Relaxed structures: Fm-3m ThN(111) on 6H SiC(0001)B

3 cells of ThN(111) on 4 of SiC(0001)B, with [11-2] along [11-20]; the film is strained by −2.7% and −2.7% in the plane and +3.0% along its normal. The learned potential PET-MAD placed the film on the substrate, for up to three pairs of terminations. DFT then relaxed up to 6 Å on each side of the interface, with the rest of the substrate held and the rest of the film rigid, and the same atoms of each slab alone.

The interface (36 C, 12 N, 36 Si and 12 Th atoms), relaxed in r2SCAN+rVV10:
96
Lattice="6.1485 0 0 -3.0743 5.3248 0 0 0 48" pbc="T T F"
C -1.537 4.437 7.143
Si 4.612 0.888 7.782
Si 1.535 0.819 8.031
Si -0.059 3.586 8.034
Si 3.133 3.585 8.033
C -0.014 1.767 8.492
C 3.088 1.767 8.488
C 1.537 4.454 8.491
C -1.537 4.438 8.848
Si -0.007 1.772 10.463
Si 3.079 1.77 10.462
Si 1.537 4.445 10.462
Si -1.538 4.436 10.63
C 3.091 0.009 11.114
C 6.13 0.011 11.115
C 4.609 2.641 11.116
C 1.536 2.662 11.065
Si 0 0 13.008
Si 3.074 0 13.008
Si -1.537 2.662 13.008
Si 1.537 2.662 13.008
C 0 1.775 13.639
C 3.074 1.775 13.639
C -1.537 4.437 13.639
C 1.537 4.437 13.639
Si 0 1.775 15.524
Si 3.074 1.775 15.524
Si -1.537 4.437 15.524
Si 1.537 4.437 15.524
C 1.537 0.887 16.15
C 4.611 0.887 16.15
C 0 3.55 16.15
C 3.074 3.55 16.15
Si 1.537 0.887 18.036
Si 4.611 0.887 18.036
Si 0 3.55 18.036
Si 3.074 3.55 18.036
C 0 0 18.66
C 3.074 0 18.66
C -1.537 2.662 18.66
C 1.537 2.662 18.66
Si 0 0 20.551
Si 3.074 0 20.551
Si -1.537 2.662 20.551
Si 1.537 2.662 20.551
C 1.537 0.887 21.182
C 4.611 0.887 21.182
C 0 3.55 21.182
C 3.074 3.55 21.182
Si 1.537 0.887 23.067
Si 4.611 0.887 23.067
Si 0 3.55 23.067
Si 3.074 3.55 23.067
C 0.002 1.777 23.684
C 3.07 1.772 23.703
C -1.533 4.439 23.686
C 1.534 4.435 23.689
Si 0.004 1.787 25.568
Si 3.066 1.771 25.608
Si -1.524 4.439 25.572
Si 1.532 4.433 25.578
C 0.003 0.004 26.145
C -1.534 2.666 26.171
C 1.527 2.671 26.234
C 0.008 5.314 26.236
Si 0.019 0.016 27.998
Si 4.58 2.663 28.039
Si 1.49 2.677 28.169
Si 0.015 5.279 28.175
C 3.11 1.814 28.744
C -0.059 1.712 28.761
C -1.615 4.437 28.754
Th 2.121 4.742 30.692
Th 2.043 1.068 30.853
Th -1.009 2.947 30.881
N 3.048 2.944 32.221
N 0.027 1.115 32.295
N 0.116 4.672 32.264
Th 4.128 1.139 33.821
Th 1.06 2.91 33.828
Th -2.022 4.681 33.852
N 2.078 1.131 35.41
N -0.993 2.909 35.416
N 2.082 4.696 35.392
Th 0.035 1.135 36.901
Th 3.109 2.91 36.901
Th 0.035 4.685 36.901
N 4.142 1.138 38.215
N 1.067 2.913 38.215
N -2.007 4.688 38.215
Th 2.082 1.137 40.095
Th -0.993 2.912 40.095
Th 2.082 4.687 40.095
N 0.03 1.136 40.947
N 3.104 2.911 40.947
N 0.03 4.686 40.947

The strained slab of Fm-3m ThN(111) alone (12 N and 12 Th atoms), relaxed in r2SCAN+rVV10:
24
Lattice="6.1485 0 0 -3.0743 5.3248 0 0 0 23.04" pbc="T T F"
Th 2.054 1.061 6.462
Th -1.02 2.836 6.462
Th 2.054 4.611 6.462
N 0.004 1.059 7.881
N 3.078 2.834 7.881
N 0.004 4.609 7.881
Th 4.103 1.061 9.43
Th 1.029 2.836 9.43
Th -2.045 4.611 9.43
N 2.054 1.062 10.978
N -1.02 2.836 10.978
N 2.054 4.611 10.978
Th 0.003 1.06 12.489
Th 3.077 2.835 12.489
Th 0.003 4.61 12.489
N 4.11 1.063 13.803
N 1.035 2.838 13.803
N -2.039 4.613 13.803
Th 2.05 1.062 15.684
Th -1.024 2.837 15.684
Th 2.05 4.612 15.684
N -0.002 1.061 16.535
N 3.072 2.836 16.535
N -0.002 4.611 16.535

The interface (36 C, 12 N, 36 Si and 12 Th atoms), relaxed in r2SCAN+rVV10:
96
Lattice="6.1485 0 0 -3.0743 5.3248 0 0 0 48" pbc="T T F"
Si 0.003 1.832 7.185
Si -1.491 4.412 7.184
Si 1.49 4.412 7.186
C -0.001 0.001 7.408
C -1.518 2.674 7.439
C 1.524 2.672 7.436
C -0.001 5.307 7.436
Si 3.074 0.032 9.299
Si 1.565 2.648 9.298
Si 4.585 2.648 9.3
Si 0 0.001 9.411
C 0 1.78 9.945
C -1.533 4.436 9.945
C 1.532 4.436 9.945
C 3.074 1.776 9.964
Si 0 1.775 11.846
Si 3.074 1.775 11.846
Si -1.537 4.437 11.846
Si 1.537 4.437 11.846
C 1.537 0.887 12.472
C 4.611 0.887 12.472
C 0 3.55 12.472
C 3.074 3.55 12.472
Si 1.537 0.887 14.358
Si 4.611 0.887 14.358
Si 0 3.55 14.358
Si 3.074 3.55 14.358
C 0 0 14.982
C 3.074 0 14.982
C -1.537 2.662 14.982
C 1.537 2.662 14.982
Si 0 0 16.873
Si 3.074 0 16.873
Si -1.537 2.662 16.873
Si 1.537 2.662 16.873
C 1.537 0.887 17.504
C 4.611 0.887 17.504
C 0 3.55 17.504
C 3.074 3.55 17.504
Si 1.537 0.887 19.389
Si 4.611 0.887 19.389
Si 0 3.55 19.389
Si 3.074 3.55 19.389
C 0 1.775 20.015
C 3.074 1.775 20.015
C -1.537 4.437 20.015
C 1.537 4.437 20.015
Si 0 1.775 21.901
Si 3.074 1.775 21.901
Si -1.537 4.437 21.901
Si 1.537 4.437 21.901
C 0 0 22.525
C 3.074 0 22.525
C -1.537 2.662 22.525
C 1.537 2.662 22.525
Si -1.54 2.674 24.412
Si 1.54 2.667 24.398
Si -0.007 5.315 24.433
Si 3.077 5.314 24.424
C 0 1.778 24.978
C 3.075 1.779 24.996
C 1.539 4.43 25.051
C -1.545 4.431 25.157
Si -0.046 1.737 26.818
Si 3.12 1.734 26.848
Si 1.535 4.506 26.946
Si -1.542 4.465 27.154
C 4.618 0.919 27.508
C 1.536 0.999 27.555
C 0.07 3.473 27.609
C 2.988 3.456 27.669
Si 1.501 2.582 28.658
Th -1.379 2.406 29.827
N 1.105 2.471 30.302
N -2.182 4.176 30.932
N 3.968 0.698 30.985
Th 1.883 0.655 31.844
Th 1.897 4.206 31.871
N -0.024 0.479 33.595
N -0.035 4.396 33.604
N 2.682 2.444 33.679
Th 3.954 0.706 34.962
Th 0.798 2.436 34.98
Th -2.192 4.174 34.969
N 1.877 0.663 36.504
N -1.197 2.438 36.504
N 1.877 4.213 36.504
Th -0.175 0.662 38.018
Th 2.9 2.437 38.018
Th -0.175 4.212 38.018
N 3.931 0.665 39.537
N 0.856 2.44 39.537
N -2.218 4.215 39.537
Th 1.879 0.667 40.953
Th -1.196 2.442 40.953
Th 1.879 4.217 40.953

The slab of 6H SiC(0001)B alone (36 C and 36 Si atoms), relaxed in r2SCAN+rVV10:
72
Lattice="6.1485 0 0 -3.0743 5.3248 0 0 0 34.56" pbc="T T F"
Si 0.003 1.832 6.623
Si -1.491 4.412 6.622
Si 1.49 4.412 6.624
C -0.001 0.001 6.846
C -1.518 2.674 6.877
C 1.524 2.672 6.874
C -0.001 5.307 6.874
Si 3.074 0.032 8.737
Si 1.565 2.648 8.736
Si 4.585 2.648 8.738
Si 0 0.001 8.848
C 0 1.78 9.383
C 3.074 1.776 9.402
C -1.533 4.436 9.383
C 1.532 4.436 9.383
Si 0 1.775 11.284
Si 3.074 1.775 11.284
Si -1.537 4.437 11.284
Si 1.537 4.437 11.284
C 1.537 0.887 11.91
C 4.611 0.887 11.91
C 0 3.55 11.91
C 3.074 3.55 11.91
Si 1.537 0.887 13.796
Si 4.611 0.887 13.796
Si 0 3.55 13.796
Si 3.074 3.55 13.796
C 0 0 14.42
C 3.074 0 14.42
C -1.537 2.662 14.42
C 1.537 2.662 14.42
Si 0 0 16.311
Si 3.074 0 16.311
Si -1.537 2.662 16.311
Si 1.537 2.662 16.311
C 1.537 0.887 16.942
C 4.611 0.887 16.942
C 0 3.55 16.942
C 3.074 3.55 16.942
Si 1.537 0.887 18.827
Si 4.611 0.887 18.827
Si 0 3.55 18.827
Si 3.074 3.55 18.827
C 0 1.775 19.453
C 3.074 1.775 19.453
C -1.537 4.437 19.453
C 1.537 4.437 19.453
Si 0 1.775 21.339
Si 3.074 1.775 21.339
Si -1.537 4.437 21.339
Si 1.537 4.437 21.339
C 0 0 21.963
C 3.074 0 21.963
C -1.537 2.662 21.963
C 1.537 2.662 21.963
Si 1.537 2.662 23.839
Si -1.537 2.677 23.867
Si -3.062 5.317 23.867
Si -0.013 5.317 23.867
C 0.008 1.78 24.443
C 3.066 1.78 24.443
C 1.537 4.428 24.443
C -1.537 4.437 24.606
Si -0.095 1.72 26.311
Si 3.17 1.72 26.311
Si 1.537 4.547 26.311
Si -1.537 4.437 26.633
C 4.612 0.887 26.93
C 1.537 0.99 27.009
C 0.089 3.498 27.009
C 2.985 3.498 27.009
Si 1.537 2.662 27.893

The strained slab of Fm-3m ThN(111) alone (12 N and 12 Th atoms), relaxed in r2SCAN+rVV10:
24
Lattice="6.1485 0 0 -3.0743 5.3248 0 0 0 24" pbc="T T F"
Th -1.196 2.434 6.392
N 3.956 0.708 7.287
N 0.796 2.433 7.288
N -2.193 4.159 7.288
Th 1.878 0.659 8.316
Th 1.878 4.208 8.316
N -0.055 0.459 10.121
N 2.671 2.435 10.121
N -0.056 4.409 10.127
Th 3.954 0.707 11.448
Th 0.799 2.433 11.447
Th -2.196 4.162 11.448
N 1.877 0.658 12.989
N -1.197 2.433 12.989
N 1.877 4.208 12.989
Th -0.175 0.658 14.504
Th 2.899 2.433 14.504
Th -0.175 4.207 14.504
N 3.93 0.66 16.022
N 0.856 2.435 16.022
N -2.218 4.21 16.022
Th 1.878 0.663 17.439
Th -1.196 2.438 17.439
Th 1.878 4.213 17.439

The interface (36 C, 12 N, 36 Si and 12 Th atoms), relaxed in r2SCAN+rVV10:
96
Lattice="6.1485 0 0 -3.0743 5.3248 0 0 0 48" pbc="T T F"
Si 0.003 1.832 7.407
Si -1.491 4.412 7.406
Si 1.49 4.412 7.408
C -0.001 0.001 7.63
C -1.518 2.674 7.661
C 1.524 2.672 7.658
C -0.001 5.307 7.658
Si 3.074 0.032 9.521
Si 1.565 2.648 9.52
Si 4.585 2.648 9.522
Si 0 0.001 9.633
C 0 1.78 10.168
C 3.074 1.776 10.187
C -1.533 4.436 10.168
C 1.532 4.436 10.167
Si 0 1.775 12.068
Si 3.074 1.775 12.068
Si -1.537 4.437 12.068
Si 1.537 4.437 12.068
C 1.537 0.887 12.694
C 4.611 0.887 12.694
C 0 3.55 12.694
C 3.074 3.55 12.694
Si 1.537 0.887 14.58
Si 4.611 0.887 14.58
Si 0 3.55 14.58
Si 3.074 3.55 14.58
C 0 0 15.204
C 3.074 0 15.204
C -1.537 2.662 15.204
C 1.537 2.662 15.204
Si 0 0 17.095
Si 3.074 0 17.095
Si -1.537 2.662 17.095
Si 1.537 2.662 17.095
C 1.537 0.887 17.726
C 4.611 0.887 17.726
C 0 3.55 17.726
C 3.074 3.55 17.726
Si 1.537 0.887 19.611
Si 4.611 0.887 19.611
Si 0 3.55 19.611
Si 3.074 3.55 19.611
C 0 1.775 20.237
C 3.074 1.775 20.237
C -1.537 4.437 20.237
C 1.537 4.437 20.237
Si 0 1.775 22.123
Si 3.074 1.775 22.123
Si -1.537 4.437 22.123
Si 1.537 4.437 22.123
C 0 0 22.747
C 3.074 0 22.747
C -1.537 2.662 22.747
C 1.537 2.662 22.747
Si 0.003 0.011 24.639
Si -1.531 2.651 24.638
Si 1.521 2.66 24.638
Si -0.003 5.324 24.636
C 3.063 1.783 25.24
C -1.542 4.424 25.243
C 1.546 4.44 25.242
C -0.002 1.774 25.351
Si 3.054 1.867 27.101
Si -1.61 4.379 27.105
Si 1.621 4.408 27.104
Si -0.002 1.773 27.316
C 1.587 0.819 27.788
C 4.522 0.879 27.784
C 0.028 3.63 27.794
C 3.071 3.55 27.853
Si 3.08 0.013 28.762
Th 0.92 0.006 30.605
Th 4.217 1.881 30.578
Th 1.125 3.411 30.567
N 2.165 1.693 31.996
N -0.955 3.629 31.988
N 1.967 5.28 31.997
Th 0.033 1.76 33.607
Th 3.108 3.534 33.624
Th 0.031 5.308 33.574
N 4.146 1.768 35.176
N 1.056 3.52 35.172
N -2.028 5.319 35.18
Th 2.081 1.759 36.662
Th -0.994 3.534 36.662
Th 2.081 5.309 36.662
N 0.039 1.762 37.976
N 3.113 3.537 37.976
N 0.039 5.312 37.976
Th 4.128 1.761 39.856
Th 1.053 3.536 39.856
Th -2.021 5.311 39.856
N 2.076 1.761 40.708
N -0.998 3.535 40.708
N 2.076 5.311 40.708
